Relaxed surfaces of Zr2B (P-6m2)

Miller indices refer to the conventional cell with roughly a = 3.2 Å, c = 22.7 Å. A slab's termination, or an adsorbate's site, needn't be the most stable one. Unless it was free, the lattice is the bulk crystal's, which may come from another functional.

A (0001) slab (4 B and 8 Zr atoms), relaxed in r2SCAN with the first 7 atoms held:
12
Lattice="3.2022 0 0 -1.6011 2.7732 0 0 0 35.0906" pbc="T T F"
Zr 0 1.849 12.69
Zr 0 0 15.298
Zr 0 1.849 17.879
Zr 0 0 20.597
B 1.601 0.924 22.316
B 0 1.849 22.319
Zr 0 0 24.094
Zr 0 1.849 7.579
Zr 0 0 10.024
B 1.601 0.924 25.863
B 0 1.849 25.866
Zr 0 0 27.546

A (0001) slab with O added as an adsorbate (12 B, 1 O and 24 Zr atoms), relaxed in r2SCAN with the first 30 atoms held:
37
Lattice="0 5.5464 0 -4.8033 2.7732 0 0 0 35.0906" pbc="T T F"
Zr 0 0 6.295
Zr -1.601 2.773 6.295
Zr -3.202 5.546 6.295
B -1.601 0.924 7.978
B -3.202 1.849 7.975
B 0 1.849 7.975
B -3.202 3.698 7.978
B 0 3.698 7.978
B -1.601 4.622 7.975
Zr 0 0 9.747
Zr -1.601 2.773 9.747
Zr -3.202 5.546 9.747
B -1.601 0.924 11.525
B -3.202 1.849 11.522
B 0 1.849 11.522
B -3.202 3.698 11.525
B 0 3.698 11.525
B -1.601 4.622 11.522
Zr 0 0 13.244
Zr -1.601 2.773 13.244
Zr -3.202 5.546 13.244
Zr -3.202 1.849 15.961
Zr 0 1.849 15.961
Zr -1.601 4.622 15.961
Zr 0 0 18.543
Zr -1.601 2.773 18.543
Zr -3.202 5.546 18.543
Zr -3.202 1.849 21.151
Zr 0 1.849 21.151
Zr -1.601 4.622 21.151
Zr -4.786 2.783 23.8
Zr -1.616 2.782 23.801
Zr -3.202 5.53 23.801
Zr -3.202 1.884 26.317
Zr -4.773 4.605 26.317
Zr -1.63 4.605 26.314
O -3.201 3.698 27.314

A (0001) slab with O added as an adsorbate (12 B, 1 O and 24 Zr atoms), relaxed in r2SCAN with the first 27 atoms held:
37
Lattice="0 5.5464 0 -4.8033 2.7732 0 0 0 35.0906" pbc="T T F"
Zr -3.202 1.849 6.329
Zr 0 1.849 6.329
Zr -1.601 4.622 6.329
Zr 0 0 8.774
Zr -1.601 2.773 8.774
Zr -3.202 5.546 8.774
Zr -3.202 1.849 11.44
Zr 0 1.849 11.44
Zr -1.601 4.622 11.44
Zr 0 0 14.048
Zr -1.601 2.773 14.048
Zr -3.202 5.546 14.048
Zr -3.202 1.849 16.629
Zr 0 1.849 16.629
Zr -1.601 4.622 16.629
Zr 0 0 19.347
Zr -1.601 2.773 19.347
Zr -3.202 5.546 19.347
B -1.601 0.924 21.066
B -3.202 1.849 21.069
B 0 1.849 21.069
B -3.202 3.698 21.066
B 0 3.698 21.066
B -1.601 4.622 21.069
Zr 0 0 22.844
Zr -1.601 2.773 22.844
Zr -3.202 5.546 22.844
B -1.601 0.925 24.626
B 0 1.853 24.639
B -3.202 3.697 24.626
B 0 3.698 24.567
B -1.598 4.62 24.639
B -3.206 7.393 24.639
Zr -1.532 2.813 26.351
Zr 0 5.467 26.351
Zr -3.271 5.586 26.351
O 0 3.697 27.507
